Relaxed crystal structures

Sr2GeO4 (Fd-3m), relaxed in r2SCAN:
{"group": "Fd-3m", "origin": 2, "cell": {"a": 9.411}, "sites": [["Ge", "8a", 0.125, 0.125, 0.125], ["Sr", "16d", 0.5, 0.5, 0.5], ["O", "32e", 0.2352, 0.2352, 0.2352]]}

Sr2GeO4 (Fddd), relaxed in r2SCAN:
{"group": "Fddd", "origin": 2, "cell": {"a": 6.574, "b": 13.05, "c": 10.464}, "sites": [["Ge", "8a", 0.125, 0.125, 0.125], ["Sr", "16g", 0.125, 0.125, 0.439], ["O", "32h", -0.0327, 0.0558, 0.2311]]}

SrSc2O4 (Fd-3m), relaxed in r2SCAN:
{"group": "Fd-3m", "origin": 2, "cell": {"a": 9.255}, "sites": [["Sr", "8a", 0.125, 0.125, 0.125], ["Sc", "16d", 0.5, 0.5, 0.5], ["O", "32e", 0.2701, 0.2701, 0.2701]]}

SrGa2O4 (Fd-3m), relaxed in r2SCAN:
{"group": "Fd-3m", "origin": 2, "cell": {"a": 8.891}, "sites": [["Sr", "8a", 0.125, 0.125, 0.125], ["Ga", "16d", 0.5, 0.5, 0.5], ["O", "32e", 0.2722, 0.2722, 0.2722]]}

SrLa2O4 (I-42d), relaxed in r2SCAN:
{"group": "I-42d", "cell": {"a": 7.592, "c": 7.459}, "sites": [["Sr", "4a", 0, 0, 0], ["La", "8d", 0.6355, 0.25, 0.125], ["O", "16e", -0.0692, 0.1803, 0.3144]]}

SrAc2O4 (I-42d), relaxed in r2SCAN:
{"group": "I-42d", "cell": {"a": 7.787, "c": 7.704}, "sites": [["Sr", "4a", 0, 0, 0], ["Ac", "8d", 0.6416, 0.25, 0.125], ["O", "16e", -0.0704, 0.1829, 0.3097]]}

BaAc2O4 (I-42d), relaxed in r2SCAN:
{"group": "I-42d", "cell": {"a": 7.915, "c": 7.865}, "sites": [["Ba", "4a", 0, 0, 0], ["Ac", "8d", 0.6288, 0.25, 0.125], ["O", "16e", -0.0726, 0.1739, 0.3175]]}

SrIn2O4 (Fd-3m), relaxed in r2SCAN:
{"group": "Fd-3m", "origin": 2, "cell": {"a": 9.471}, "sites": [["Sr", "8a", 0.125, 0.125, 0.125], ["In", "16d", 0.5, 0.5, 0.5], ["O", "32e", 0.2681, 0.2681, 0.2681]]}

SrSc2O4 (Pnma), relaxed in r2SCAN:
{"group": "Pnma", "cell": {"a": 9.696, "b": 3.186, "c": 11.294}, "sites": [["Sr", "4c", 0.2447, 0.25, 0.1536], ["Sc", "4c", 0.0697, 0.25, 0.39], ["Sc", "4c", 0.0787, 0.25, 0.8939], ["O", "4c", 0.0745, 0.25, 0.5737], ["O", "4c", 0.2925, 0.25, 0.8404], ["O", "4c", 0.3835, 0.25, 0.5206], ["O", "4c", 0.4782, 0.25, 0.2834]]}

SrAl2O4 (Fd-3m), relaxed in r2SCAN:
{"group": "Fd-3m", "origin": 2, "cell": {"a": 8.657}, "sites": [["Sr", "8a", 0.125, 0.125, 0.125], ["Al", "16d", 0.5, 0.5, 0.5], ["O", "32e", 0.2739, 0.2739, 0.2739]]}
